Relaxed surfaces of ZrFe2Si2 (Pbcm)

Miller indices refer to the conventional cell with roughly a = 7.5 Å, b = 7.1 Å, c = 5.0 Å. A slab's termination, or an adsorbate's site, needn't be the most stable one. Unless it was free, the lattice is the bulk crystal's, which may come from another functional.

A (011) slab with Si2 beyond the crystal's formula (20 Fe, 22 Si and 10 Zr atoms, net moment 5 μB), relaxed in r2SCAN:
52
Lattice="7.4659 0 0 0 8.7555 0 0 0 26.5287" pbc="T T F"
Si 5.641 1.555 8.055
Zr 1.725 4.054 8.814
Si 7.137 5.851 8.934
Si 4.304 8.322 8.94
Si 0.499 1.428 8.98
Fe 6.568 8.19 9.105
Fe 6.624 3.584 9.242
Fe 4.684 5.901 9.229
Fe 2.942 1.5 9.274
Si 4.323 3.417 9.293
Zr 1.809 7.49 9.495
Zr 5.633 1.297 10.856
Si 3.085 5.405 10.915
Fe 0.847 5.129 11.131
Si 7.024 7.227 11.136
Si 0.416 2.876 11.169
Fe 2.883 2.908 11.246
Fe 4.588 7.272 11.25
Fe 0.84 0.64 11.283
Si 3.103 0.396 11.409
Zr 5.609 4.505 11.583
Zr 1.846 7.133 12.835
Si 4.373 2.489 13.085
Fe 6.651 2.251 13.247
Si 0.419 4.366 13.264
Fe 2.867 4.366 13.264
Fe 6.651 6.482 13.282
Fe 4.566 8.744 13.264
Si 7.042 8.744 13.264
Si 4.373 6.244 13.443
Zr 1.846 1.6 13.694
Zr 5.609 4.228 14.946
Si 3.103 8.337 15.12
Fe 0.84 8.093 15.246
Fe 4.588 1.461 15.279
Fe 2.883 5.825 15.283
Si 7.024 1.506 15.393
Fe 0.847 3.603 15.398
Si 0.416 5.857 15.36
Si 3.085 3.328 15.614
Zr 5.633 7.436 15.672
Zr 1.809 1.243 17.033
Si 4.323 5.316 17.236
Fe 4.684 2.832 17.3
Fe 6.624 5.149 17.287
Fe 2.942 7.233 17.255
Fe 6.568 0.543 17.424
Si 0.499 7.304 17.549
Si 4.304 0.411 17.589
Si 7.137 2.882 17.594
Zr 1.725 4.679 17.715
Si 5.641 7.178 18.474

A (011) slab (20 Fe, 20 Si and 10 Zr atoms, net moment 4.8 μB), relaxed in r2SCAN:
50
Lattice="7.4659 0 0 0 8.7555 0 0 0 24.0812" pbc="T T F"
Zr 1.682 1.092 7.566
Si 7.163 2.959 7.724
Si 4.327 5.447 7.737
Si 0.404 7.265 7.728
Fe 4.73 3.056 7.989
Fe 6.568 5.215 7.973
Si 4.282 0.584 8.088
Fe 6.61 0.779 8.116
Fe 2.823 7.352 8.13
Zr 1.82 4.602 8.287
Zr 5.604 7.249 9.402
Si 3.091 2.462 9.618
Fe 0.864 2.24 9.94
Si 0.415 8.725 9.948
Fe 2.859 0.025 10.032
Si 7.047 4.33 9.961
Fe 4.574 4.351 10.041
Fe 0.871 6.482 10.045
Si 3.141 6.269 10.21
Zr 5.621 1.648 10.393
Zr 1.883 4.216 11.599
Si 4.406 8.292 11.783
Si 0.439 1.463 12.041
Fe 2.904 1.463 12.041
Fe 4.625 5.841 12.041
Si 7.103 5.841 12.041
Fe 6.666 8.081 11.98
Fe 6.666 3.6 12.101
Si 4.406 3.389 12.298
Zr 1.883 7.466 12.482
Zr 5.621 1.278 13.688
Si 3.141 5.413 13.871
Fe 2.859 2.901 14.049
Fe 0.871 5.199 14.037
Fe 4.574 7.331 14.04
Fe 0.864 0.686 14.141
Si 0.415 2.957 14.133
Si 7.047 7.352 14.12
Si 3.091 0.464 14.463
Zr 5.604 4.433 14.679
Zr 1.82 7.08 15.794
Fe 6.61 2.147 15.966
Si 4.282 2.342 15.993
Fe 2.823 4.33 15.951
Fe 6.568 6.467 16.109
Fe 4.73 8.626 16.092
Si 4.327 6.235 16.345
Si 0.404 4.417 16.353
Si 7.163 8.723 16.358
Zr 1.682 1.835 16.515

A (011) slab with Fe4Si6 beyond the crystal's formula (40 Fe, 42 Si and 18 Zr atoms, net moment 10.5 μB), relaxed in r2SCAN:
100
Lattice="8.7555 0 0 0 14.9318 0 0 0 24.0812" pbc="T T F"
Zr 1.097 13.239 7.59
Si 2.971 0.275 7.712
Si 5.478 3.125 7.653
Si 5.421 10.598 7.701
Si 7.266 14.508 7.729
Si 7.169 7.03 7.771
Si 2.933 7.836 7.912
Fe 5.166 8.355 7.946
Fe 5.229 0.894 7.971
Fe 3.092 2.698 8.007
Si 0.886 5.782 7.979
Fe 3.029 10.255 7.984
Si 0.579 10.59 8.048
Fe 0.797 0.893 8.095
Si 0.635 3.279 8.089
Fe 7.339 4.63 8.099
Fe 0.715 8.171 8.081
Fe 7.349 12.063 8.115
Zr 4.693 5.621 8.3
Zr 4.61 13.103 8.288
Zr 7.277 1.899 9.351
Zr 7.226 9.318 9.375
Si 2.486 4.374 9.638
Si 2.465 11.844 9.648
Fe 2.237 6.598 9.93
Fe 2.232 14.072 9.942
Si 8.725 14.538 9.941
Si 4.326 0.423 9.953
Fe 4.388 2.897 10.028
Si 8.703 7.084 10.035
Si 4.368 7.886 9.985
Fe 4.34 10.353 10.032
Fe 0.023 12.059 10.018
Fe 0.026 4.654 10.053
Fe 6.489 6.605 10.083
Fe 6.491 14.055 10.05
Si 6.306 4.333 10.243
Si 6.267 11.783 10.212
Zr 1.651 1.868 10.382
Zr 1.648 9.302 10.364
Zr 4.221 5.584 11.583
Zr 4.218 13.06 11.603
Si 8.282 3.066 11.785
Si 8.299 10.529 11.781
Si 5.841 0.375 12.041
Fe 8.082 0.806 11.979
Fe 5.841 2.848 12.041
Fe 1.463 4.573 12.041
Si 1.463 7.03 12.041
Si 5.841 7.835 12.041
Fe 8.085 8.279 11.993
Fe 5.841 10.303 12.041
Fe 1.463 12.024 12.041
Si 1.463 14.511 12.041
Fe 3.6 0.806 12.102
Fe 3.596 8.279 12.088
Si 3.399 3.066 12.296
Si 3.382 10.529 12.3
Zr 7.46 5.584 12.498
Zr 7.464 13.06 12.478
Zr 1.275 1.868 13.699
Zr 1.278 9.302 13.717
Si 5.375 4.333 13.839
Si 5.415 11.783 13.869
Fe 2.9 4.654 14.028
Fe 5.193 6.605 13.999
Si 2.978 7.084 14.046
Fe 7.342 10.353 14.049
Fe 5.191 14.055 14.031
Si 7.355 0.423 14.128
Fe 7.294 2.897 14.054
Si 7.314 7.886 14.096
Fe 2.903 12.059 14.064
Fe 0.694 14.072 14.139
Si 2.956 14.538 14.14
Fe 0.689 6.598 14.151
Si 0.44 4.374 14.444
Si 0.461 11.844 14.433
Zr 4.404 1.899 14.731
Zr 4.455 9.318 14.706
Zr 6.989 5.621 15.781
Zr 7.071 13.103 15.794
Fe 2.129 0.893 15.986
Si 2.291 3.279 15.992
Fe 4.342 4.63 15.983
Fe 2.211 8.171 16
Si 2.347 10.59 16.033
Fe 4.332 12.063 15.966
Fe 6.453 0.894 16.111
Fe 8.59 2.698 16.074
Si 2.04 5.782 16.102
Fe 6.515 8.355 16.135
Fe 8.653 10.255 16.097
Si 8.749 7.836 16.169
Si 4.512 7.03 16.31
Si 8.711 0.275 16.37
Si 6.203 3.125 16.428
Si 6.26 10.598 16.38
Si 4.416 14.508 16.352
Zr 1.829 13.239 16.491

A (011) slab with Fe4Si6 beyond the crystal's formula (20 Fe, 22 Si and 8 Zr atoms, net moment 4.9 μB), relaxed in r2SCAN:
50
Lattice="7.4659 0 0 0 8.7555 0 0 0 24.0812" pbc="T T F"
Si 4.345 5.461 7.636
Si 0.431 7.174 7.77
Si 7.123 2.937 7.897
Si 1.678 0.885 7.982
Fe 4.712 3.065 7.998
Fe 6.573 5.171 7.953
Si 4.246 0.632 8.074
Fe 6.746 0.723 8.072
Fe 2.862 7.357 8.08
Zr 1.845 4.698 8.296
Zr 5.583 7.256 9.335
Si 3.091 2.478 9.651
Fe 0.866 2.229 9.932
Fe 2.828 0.02 10.044
Fe 4.57 4.375 10.02
Si 7.043 4.362 9.98
Si 0.369 8.702 10.03
Fe 0.871 6.491 10.08
Si 3.145 6.302 10.238
Zr 5.614 1.654 10.352
Zr 1.878 4.222 11.584
Si 4.402 8.295 11.786
Si 0.424 1.463 12.041
Fe 2.895 1.463 12.041
Fe 4.628 5.841 12.041
Si 7.094 5.841 12.041
Fe 6.65 8.084 11.994
Fe 6.65 3.597 12.088
Si 4.402 3.386 12.295
Zr 1.878 7.459 12.497
Zr 5.614 1.272 13.73
Si 3.145 5.379 13.844
Fe 2.828 2.906 14.037
Fe 0.871 5.191 14.001
Fe 0.866 0.697 14.149
Si 0.369 2.98 14.051
Fe 4.57 7.307 14.061
Si 7.043 7.319 14.101
Si 3.091 0.448 14.43
Zr 5.583 4.426 14.747
Zr 1.845 6.984 15.786
Fe 6.746 2.203 16.009
Si 4.246 2.294 16.007
Fe 2.862 4.325 16.001
Si 1.678 2.041 16.099
Fe 6.573 6.51 16.128
Fe 4.712 8.617 16.083
Si 7.123 8.744 16.184
Si 0.431 4.508 16.311
Si 4.345 6.221 16.445

A (011) slab with Fe6Si4 beyond the crystal's formula (42 Fe, 40 Si and 18 Zr atoms, net moment 17 μB), relaxed in r2SCAN:
100
Lattice="8.7555 0 0 0 14.9318 0 0 0 24.0812" pbc="T T F"
Zr 1.097 13.252 7.578
Si 2.968 0.284 7.692
Si 5.461 3.132 7.683
Si 7.257 6.989 7.747
Si 5.427 10.597 7.726
Si 7.269 14.509 7.731
Si 2.898 7.709 7.832
Fe 5.196 8.331 7.913
Fe 5.232 0.89 7.957
Fe 3.089 2.698 8.015
Fe 1.092 5.862 7.973
Fe 3.038 10.179 8.006
Fe 0.789 0.916 8.073
Si 0.648 3.328 8.101
Fe 7.352 4.596 8.064
Fe 0.702 8.271 8.063
Si 0.563 10.631 8.083
Fe 7.34 12.081 8.116
Zr 4.653 5.623 8.308
Zr 4.594 13.1 8.295
Zr 7.272 1.896 9.369
Zr 7.211 9.301 9.417
Si 2.45 4.393 9.606
Si 2.452 11.834 9.626
Si 4.326 0.429 9.95
Fe 2.235 14.069 9.936
Si 8.727 14.543 9.942
Fe 4.373 2.904 10.034
Fe 2.303 6.628 9.99
Si 8.732 7.042 9.969
Si 4.358 7.899 9.965
Fe 4.348 10.354 10.036
Fe 0.016 12.071 10.03
Fe 6.487 14.065 10.044
Fe 0.008 4.615 10.067
Fe 6.49 6.61 10.071
Si 6.297 4.333 10.227
Si 6.27 11.792 10.215
Zr 1.652 1.866 10.385
Zr 1.649 9.299 10.372
Zr 4.225 5.582 11.586
Zr 4.21 13.06 11.599
Si 8.283 3.062 11.788
Si 8.298 10.525 11.783
Si 5.841 0.37 12.041
Fe 8.082 0.805 11.98
Fe 5.841 2.833 12.041
Fe 1.463 4.568 12.041
Si 1.463 7.038 12.041
Si 5.841 7.832 12.041
Fe 8.09 8.27 11.991
Fe 5.841 10.3 12.041
Fe 1.463 12.028 12.041
Si 1.463 14.504 12.041
Fe 3.6 0.805 12.101
Fe 3.592 8.27 12.091
Si 3.398 3.062 12.293
Si 3.383 10.525 12.298
Zr 7.457 5.582 12.496
Zr 7.471 13.06 12.482
Zr 1.274 1.866 13.696
Zr 1.277 9.299 13.709
Si 5.384 4.333 13.855
Si 5.412 11.792 13.866
Fe 7.308 2.904 14.047
Fe 2.918 4.615 14.014
Fe 5.191 6.61 14.01
Fe 7.334 10.354 14.045
Fe 5.195 14.065 14.037
Si 7.355 0.429 14.132
Fe 0.623 6.628 14.091
Si 2.949 7.042 14.113
Si 7.324 7.899 14.116
Fe 2.91 12.071 14.051
Fe 0.691 14.069 14.145
Si 2.954 14.543 14.139
Si 0.476 4.393 14.476
Si 0.474 11.834 14.455
Zr 4.409 1.896 14.712
Zr 4.47 9.301 14.664
Zr 7.029 5.623 15.773
Zr 7.088 13.1 15.786
Fe 2.137 0.916 16.008
Si 2.278 3.328 15.98
Fe 4.329 4.596 16.017
Fe 2.224 8.271 16.018
Si 2.363 10.631 15.998
Fe 4.341 12.081 15.965
Fe 6.45 0.89 16.124
Fe 8.593 2.698 16.067
Fe 1.834 5.862 16.109
Fe 8.644 10.179 16.075
Si 0.029 7.709 16.249
Fe 6.486 8.331 16.168
Si 4.425 6.989 16.334
Si 8.714 0.284 16.389
Si 6.221 3.132 16.398
Si 6.255 10.597 16.356
Si 4.412 14.509 16.35
Zr 1.829 13.252 16.503

A (011) slab with Fe2 beyond the crystal's formula (22 Fe, 20 Si and 10 Zr atoms, net moment 11.2 μB), relaxed in r2SCAN:
52
Lattice="7.4659 0 0 0 8.7555 0 0 0 26.5287" pbc="T T F"
Fe 5.551 1.56 8.237
Zr 1.718 4.021 8.801
Si 7.17 5.847 8.935
Si 4.298 8.323 8.86
Si 0.455 1.41 8.956
Fe 6.555 8.12 9.136
Si 4.328 3.413 9.238
Fe 4.711 5.902 9.235
Fe 2.862 1.485 9.32
Fe 6.627 3.63 9.295
Zr 1.837 7.462 9.506
Zr 5.626 1.3 10.808
Si 3.094 5.389 10.912
Fe 0.857 5.124 11.137
Si 7.05 7.22 11.15
Si 0.429 2.866 11.172
Fe 2.893 2.913 11.241
Fe 4.587 7.288 11.237
Fe 0.847 0.638 11.274
Si 3.103 0.404 11.428
Zr 5.616 4.502 11.593
Zr 1.857 7.126 12.835
Si 4.386 2.473 13.078
Fe 6.662 2.254 13.244
Si 0.436 4.366 13.264
Fe 2.891 4.366 13.264
Fe 6.662 6.479 13.285
Fe 4.579 8.744 13.264
Si 7.058 8.744 13.264
Si 4.386 6.26 13.451
Zr 1.857 1.607 13.694
Zr 5.616 4.231 14.936
Si 3.103 8.329 15.101
Fe 4.587 1.445 15.292
Fe 2.893 5.82 15.288
Fe 0.847 8.095 15.255
Si 7.05 1.513 15.379
Fe 0.857 3.609 15.391
Si 0.429 5.866 15.357
Si 3.094 3.344 15.617
Zr 5.626 7.433 15.721
Zr 1.837 1.271 17.023
Fe 6.627 5.102 17.234
Fe 2.862 7.247 17.208
Fe 4.711 2.83 17.294
Si 4.328 5.32 17.291
Fe 6.555 0.612 17.393
Si 7.17 2.886 17.594
Si 0.455 7.323 17.573
Si 4.298 0.409 17.668
Zr 1.718 4.712 17.728
Fe 5.551 7.173 18.291

A (011) slab with Si4Zr beyond the crystal's formula (18 Fe, 22 Si and 10 Zr atoms, net moment 8.8 μB), relaxed in r2SCAN:
50
Lattice="7.4659 0 0 0 8.7555 0 0 0 24.0812" pbc="T T F"
Zr 1.724 1.074 7.591
Si 7.193 2.944 7.698
Si 4.348 5.44 7.723
Si 0.267 7.298 7.671
Fe 6.594 5.233 7.935
Fe 4.756 3.062 8.008
Si 4.301 0.645 8.082
Fe 6.613 0.739 8.088
Si 2.763 7.313 8.114
Zr 1.87 4.515 8.29
Zr 5.597 7.221 9.474
Si 3.106 2.43 9.663
Fe 0.858 2.235 9.94
Si 7.044 4.319 9.925
Fe 4.559 4.384 10.02
Fe 0.868 6.478 9.972
Si 0.419 8.73 9.971
Fe 2.896 8.738 10.033
Si 3.133 6.273 10.303
Zr 5.624 1.631 10.402
Zr 1.854 4.201 11.598
Si 4.395 8.293 11.804
Si 0.445 1.463 12.041
Fe 2.898 1.463 12.041
Fe 4.655 5.841 12.041
Si 7.082 5.841 12.041
Fe 6.662 8.08 12.001
Fe 6.662 3.601 12.08
Si 4.395 3.389 12.277
Zr 1.854 7.48 12.483
Zr 5.624 1.295 13.679
Si 3.133 5.409 13.778
Fe 2.896 2.944 14.048
Fe 0.858 0.691 14.141
Si 0.419 2.951 14.11
Fe 0.868 5.204 14.109
Fe 4.559 7.298 14.062
Si 7.044 7.363 14.156
Si 3.106 0.496 14.418
Zr 5.597 4.461 14.607
Zr 1.87 7.167 15.791
Fe 6.613 2.187 15.994
Si 4.301 2.281 15.999
Si 2.763 4.369 15.967
Fe 6.594 6.449 16.147
Fe 4.756 8.619 16.073
Si 0.267 4.384 16.41
Si 4.348 6.242 16.358
Si 7.193 8.737 16.383
Zr 1.724 1.852 16.49

A (011) slab with Zr2 beyond the crystal's formula (20 Fe, 20 Si and 12 Zr atoms, net moment 4 μB), relaxed in r2SCAN:
52
Lattice="7.4659 0 0 0 8.7555 0 0 0 26.5287" pbc="T T F"
Zr 5.537 1.73 7.8
Zr 1.688 4.008 8.803
Si 4.304 8.306 8.874
Si 0.516 1.394 8.978
Si 7.146 5.825 8.951
Fe 6.568 8.159 9.105
Fe 4.697 5.915 9.234
Fe 2.959 1.489 9.269
Fe 6.609 3.567 9.27
Si 4.294 3.468 9.39
Zr 1.83 7.462 9.498
Zr 5.635 1.293 10.794
Si 3.085 5.376 10.895
Fe 0.848 5.13 11.141
Si 7.039 7.226 11.141
Si 0.415 2.871 11.176
Fe 4.583 7.276 11.242
Fe 0.854 0.636 11.269
Fe 2.87 2.922 11.26
Si 3.111 0.42 11.424
Zr 5.619 4.522 11.613
Zr 1.858 7.13 12.82
Si 4.382 2.463 13.051
Fe 6.658 2.245 13.232
Si 0.448 4.366 13.264
Fe 2.89 4.366 13.264
Fe 6.658 6.487 13.297
Fe 4.586 8.744 13.264
Si 7.062 8.744 13.264
Si 4.382 6.27 13.477
Zr 1.858 1.603 13.709
Zr 5.619 4.211 14.916
Si 3.111 8.313 15.105
Fe 4.583 1.457 15.286
Fe 2.87 5.81 15.269
Fe 0.854 8.097 15.259
Si 7.039 1.507 15.388
Fe 0.848 3.603 15.388
Si 0.415 5.862 15.353
Si 3.085 3.357 15.634
Zr 5.635 7.44 15.734
Zr 1.83 1.27 17.03
Si 4.294 5.265 17.139
Fe 4.697 2.818 17.295
Fe 6.609 5.166 17.259
Fe 2.959 7.244 17.259
Fe 6.568 0.574 17.424
Si 7.146 2.908 17.578
Si 0.516 7.339 17.551
Si 4.304 0.427 17.655
Zr 1.688 4.725 17.725
Zr 5.537 7.002 18.729

A (011) slab with Fe6Si4 beyond the crystal's formula (22 Fe, 20 Si and 8 Zr atoms, net moment 13.7 μB), relaxed in r2SCAN:
50
Lattice="7.4659 0 0 0 8.7555 0 0 0 24.0812" pbc="T T F"
Si 4.321 5.447 7.688
Si 0.501 7.274 7.749
Si 7.236 2.898 7.815
Fe 6.605 5.225 7.863
Fe 6.601 0.699 8.015
Fe 1.577 1.089 7.99
Fe 4.782 3.072 8.026
Si 4.155 0.633 8.102
Fe 2.885 7.341 8.075
Zr 1.841 4.646 8.324
Zr 5.602 7.231 9.391
Si 3.079 2.435 9.604
Fe 0.843 2.306 10
Si 7.026 4.349 9.955
Fe 4.577 4.371 10.025
Si 0.404 8.735 9.957
Fe 2.858 0.002 10.072
Fe 0.859 6.495 10.074
Si 3.138 6.292 10.234
Zr 5.62 1.655 10.359
Zr 1.874 4.217 11.589
Si 4.413 8.291 11.794
Si 0.42 1.463 12.041
Fe 2.908 1.463 12.041
Fe 4.643 5.841 12.041
Si 7.099 5.841 12.041
Fe 6.664 8.089 11.984
Fe 6.664 3.593 12.097
Si 4.413 3.391 12.288
Zr 1.874 7.465 12.492
Zr 5.62 1.271 13.722
Si 3.138 5.389 13.847
Fe 2.858 2.924 14.009
Fe 0.859 5.187 14.007
Fe 0.843 0.62 14.081
Si 0.404 2.946 14.124
Fe 4.577 7.311 14.056
Si 7.026 7.333 14.127
Si 3.079 0.491 14.478
Zr 5.602 4.451 14.69
Zr 1.841 7.036 15.758
Si 4.155 2.293 15.979
Fe 2.885 4.34 16.006
Fe 1.577 1.837 16.091
Fe 6.601 2.227 16.066
Fe 4.782 8.61 16.055
Fe 6.605 6.457 16.218
Si 7.236 0.028 16.266
Si 0.501 4.407 16.332
Si 4.321 6.234 16.393

A (011) slab with Si2Zr3 beyond the crystal's formula (18 Fe, 20 Si and 12 Zr atoms, net moment 0.5 μB), relaxed in r2SCAN:
50
Lattice="7.4659 0 0 0 8.7555 0 0 0 24.0812" pbc="T T F"
Zr 4.668 3.019 7.51
Zr 1.755 1.101 7.593
Si 7.307 2.959 7.695
Si 4.297 5.638 7.656
Si 0.401 7.307 7.755
Fe 6.559 5.246 7.937
Si 4.316 0.419 8.067
Fe 6.63 0.776 8.108
Fe 2.766 7.367 8.203
Zr 1.869 4.636 8.301
Zr 5.635 7.196 9.475
Si 3.083 2.484 9.646
Si 7.023 4.307 9.919
Si 0.429 8.733 9.94
Fe 0.844 2.246 9.953
Fe 4.546 4.365 9.971
Fe 2.852 0.029 10.077
Fe 0.855 6.488 10.065
Si 3.128 6.268 10.235
Zr 5.603 1.622 10.384
Zr 1.85 4.217 11.594
Si 4.397 8.289 11.832
Si 0.435 1.463 12.041
Fe 2.914 1.463 12.041
Fe 4.602 5.841 12.041
Si 7.07 5.841 12.041
Fe 6.66 8.095 12.001
Fe 6.66 3.586 12.081
Si 4.397 3.392 12.249
Zr 1.85 7.464 12.487
Zr 5.603 1.304 13.697
Si 3.128 5.413 13.846
Fe 2.852 2.897 14.004
Fe 0.855 5.194 14.016
Fe 0.844 0.68 14.128
Si 0.429 2.948 14.141
Fe 4.546 7.317 14.11
Si 7.023 7.374 14.162
Si 3.083 0.442 14.435
Zr 5.635 4.486 14.606
Zr 1.869 7.045 15.78
Fe 2.766 4.315 15.879
Fe 6.63 2.151 15.974
Si 4.316 2.507 16.015
Fe 6.559 6.435 16.145
Si 0.401 4.375 16.326
Si 4.297 6.044 16.425
Si 7.307 8.722 16.386
Zr 1.755 1.825 16.489
Zr 4.668 8.662 16.571

A (011) slab with Fe12Si18 beyond the crystal's formula (40 Fe, 46 Si and 14 Zr atoms, net moment 9.2 μB), relaxed in r2SCAN:
100
Lattice="8.7555 0 0 0 14.9318 0 0 0 24.0812" pbc="T T F"
Si 5.448 10.518 7.646
Si 7.456 7.133 7.726
Si 7.161 14.509 7.773
Si 2.938 0.296 7.883
Fe 5.172 1.002 7.933
Si 5.355 3.396 7.877
Si 5.478 5.867 7.929
Fe 5.212 8.208 7.941
Si 0.974 5.801 8.036
Si 2.988 7.71 7.973
Fe 3.078 10.139 8.001
Si 0.804 13.267 7.979
Fe 0.728 0.717 8.068
Fe 3.02 2.688 8.056
Si 0.667 3.215 8.09
Fe 7.526 4.667 8.093
Fe 0.824 8.202 8.103
Si 0.66 10.664 8.063
Fe 7.358 12.047 8.072
Zr 4.726 13.078 8.269
Zr 7.255 1.918 9.314
Zr 7.269 9.347 9.337
Si 2.495 11.815 9.595
Si 2.518 4.384 9.654
Fe 2.234 14.036 9.917
Si 4.36 0.418 9.964
Fe 2.224 6.594 9.964
Fe 6.507 6.577 10.015
Si 8.719 7.097 10.049
Si 4.375 7.801 9.979
Fe 4.389 10.305 10.017
Fe 0.025 12.087 10.037
Si 8.699 14.568 10.031
Fe 4.364 2.867 10.067
Fe 0.034 4.632 10.089
Fe 6.494 14.042 10.085
Si 6.276 4.32 10.198
Si 6.307 11.766 10.244
Zr 1.653 1.845 10.361
Zr 1.655 9.33 10.385
Zr 4.218 5.554 11.579
Zr 4.218 13.04 11.568
Si 8.293 3.038 11.785
Si 8.28 10.518 11.779
Si 5.841 0.353 12.041
Fe 8.078 0.792 11.994
Fe 5.841 2.812 12.041
Fe 1.463 4.543 12.041
Si 1.463 7.036 12.041
Si 5.841 7.802 12.041
Fe 8.071 8.271 11.995
Fe 5.841 10.268 12.041
Fe 1.463 12.012 12.041
Si 1.463 14.487 12.041
Fe 3.603 0.792 12.087
Fe 3.61 8.271 12.086
Si 3.388 3.038 12.296
Si 3.401 10.518 12.302
Zr 7.464 5.554 12.502
Zr 7.464 13.04 12.513
Zr 1.273 1.845 13.721
Zr 1.271 9.33 13.696
Si 5.374 11.766 13.837
Si 5.406 4.32 13.883
Fe 7.317 2.867 14.014
Fe 2.892 4.632 13.992
Si 2.963 7.097 14.032
Fe 2.901 12.087 14.044
Fe 5.188 14.042 13.997
Si 2.983 14.568 14.05
Si 7.321 0.418 14.118
Fe 0.702 6.594 14.117
Fe 5.174 6.577 14.066
Si 7.306 7.801 14.102
Fe 7.293 10.305 14.064
Fe 0.692 14.036 14.164
Si 0.408 4.384 14.428
Si 0.432 11.815 14.487
Zr 4.413 9.347 14.744
Zr 4.426 1.918 14.767
Zr 6.956 13.078 15.812
Fe 2.198 0.717 16.013
Fe 8.662 2.688 16.026
Si 2.259 3.215 15.991
Fe 4.156 4.667 15.988
Si 1.953 5.801 16.045
Fe 2.102 8.202 15.978
Si 2.266 10.664 16.019
Fe 4.323 12.047 16.01
Fe 6.51 1.002 16.148
Si 8.693 7.71 16.108
Fe 6.47 8.208 16.14
Fe 8.603 10.139 16.08
Si 2.122 13.267 16.102
Si 8.743 0.296 16.198
Si 6.327 3.396 16.204
Si 6.203 5.867 16.153
Si 4.52 14.509 16.309
Si 4.226 7.133 16.355
Si 6.233 10.518 16.436

A (011) slab with Fe18Si12 beyond the crystal's formula (46 Fe, 40 Si and 14 Zr atoms, net moment 29.3 μB), relaxed in r2SCAN:
100
Lattice="8.7555 0 0 0 14.9318 0 0 0 24.0812" pbc="T T F"
Si 5.46 10.514 7.682
Si 7.247 14.476 7.737
Si 2.887 0.215 7.799
Si 7.516 7.076 7.783
Si 3.008 7.447 7.83
Fe 5.183 0.995 7.851
Si 5.344 3.395 7.861
Fe 5.281 8.158 7.911
Fe 0.692 0.888 8.011
Fe 1.077 5.873 7.969
Fe 3.12 9.964 8.029
Fe 7.34 12.039 8.044
Fe 1.047 13.371 7.96
Fe 3.041 2.657 8.065
Si 0.6 3.329 8.099
Fe 7.333 4.705 8.091
Fe 0.882 8.319 8.079
Si 0.661 10.744 8.083
Zr 4.699 13.107 8.302
Fe 4.422 5.554 8.737
Zr 7.213 1.897 9.385
Zr 7.277 9.34 9.366
Si 2.462 11.84 9.534
Si 2.428 4.396 9.62
Si 8.729 14.533 9.942
Si 4.353 0.437 9.956
Fe 2.269 6.634 10.013
Fe 6.521 6.638 9.994
Si 0.007 7.084 10.001
Si 4.353 7.87 9.956
Fe 4.372 10.356 10.028
Fe 0.024 12.064 10.046
Fe 2.314 14.082 9.978
Fe 4.341 2.872 10.069
Fe -0.001 4.615 10.062
Fe 6.497 14.069 10.079
Si 6.234 4.36 10.17
Si 6.311 11.787 10.229
Zr 1.642 1.85 10.363
Zr 1.664 9.351 10.406
Zr 4.212 5.587 11.614
Zr 4.223 13.05 11.576
Si 8.292 3.052 11.773
Si 8.272 10.528 11.773
Si 5.841 0.369 12.041
Fe 8.089 0.797 11.979
Fe 5.841 2.845 12.041
Fe 1.463 4.571 12.041
Si 1.463 7.06 12.041
Si 5.841 7.823 12.041
Fe 8.073 8.276 11.989
Fe 5.841 10.285 12.041
Fe 1.463 12.023 12.041
Si 1.463 14.506 12.041
Fe 3.593 0.797 12.103
Fe 3.609 8.276 12.093
Si 3.39 3.052 12.308
Si 3.41 10.528 12.308
Zr 7.469 5.587 12.467
Zr 7.459 13.05 12.506
Zr 1.284 1.85 13.718
Zr 1.262 9.351 13.675
Si 5.448 4.36 13.911
Si 5.37 11.787 13.852
Fe 7.341 2.872 14.012
Fe 2.927 4.615 14.019
Fe 2.902 12.064 14.035
Fe 5.184 14.069 14.002
Si 7.329 0.437 14.125
Fe 0.657 6.634 14.068
Fe 5.16 6.638 14.088
Si 2.919 7.084 14.08
Si 7.328 7.87 14.125
Fe 7.31 10.356 14.054
Fe 0.612 14.082 14.103
Si 2.952 14.533 14.139
Si 0.498 4.396 14.461
Si 0.465 11.84 14.548
Zr 4.468 1.897 14.696
Zr 4.405 9.34 14.715
Fe 7.259 5.554 15.344
Zr 6.982 13.107 15.779
Fe 8.64 2.657 16.016
Si 2.326 3.329 15.982
Fe 4.349 4.705 15.99
Fe 2.044 8.319 16.002
Si 2.265 10.744 15.998
Fe 4.341 12.039 16.037
Fe 2.234 0.888 16.07
Fe 1.85 5.873 16.112
Fe 8.562 9.964 16.052
Fe 1.879 13.371 16.121
Fe 6.499 0.995 16.23
Si 6.337 3.395 16.22
Fe 6.401 8.158 16.17
Si 0.039 0.215 16.282
Si 4.165 7.076 16.299
Si 8.673 7.447 16.251
Si 4.435 14.476 16.344
Si 6.222 10.514 16.399
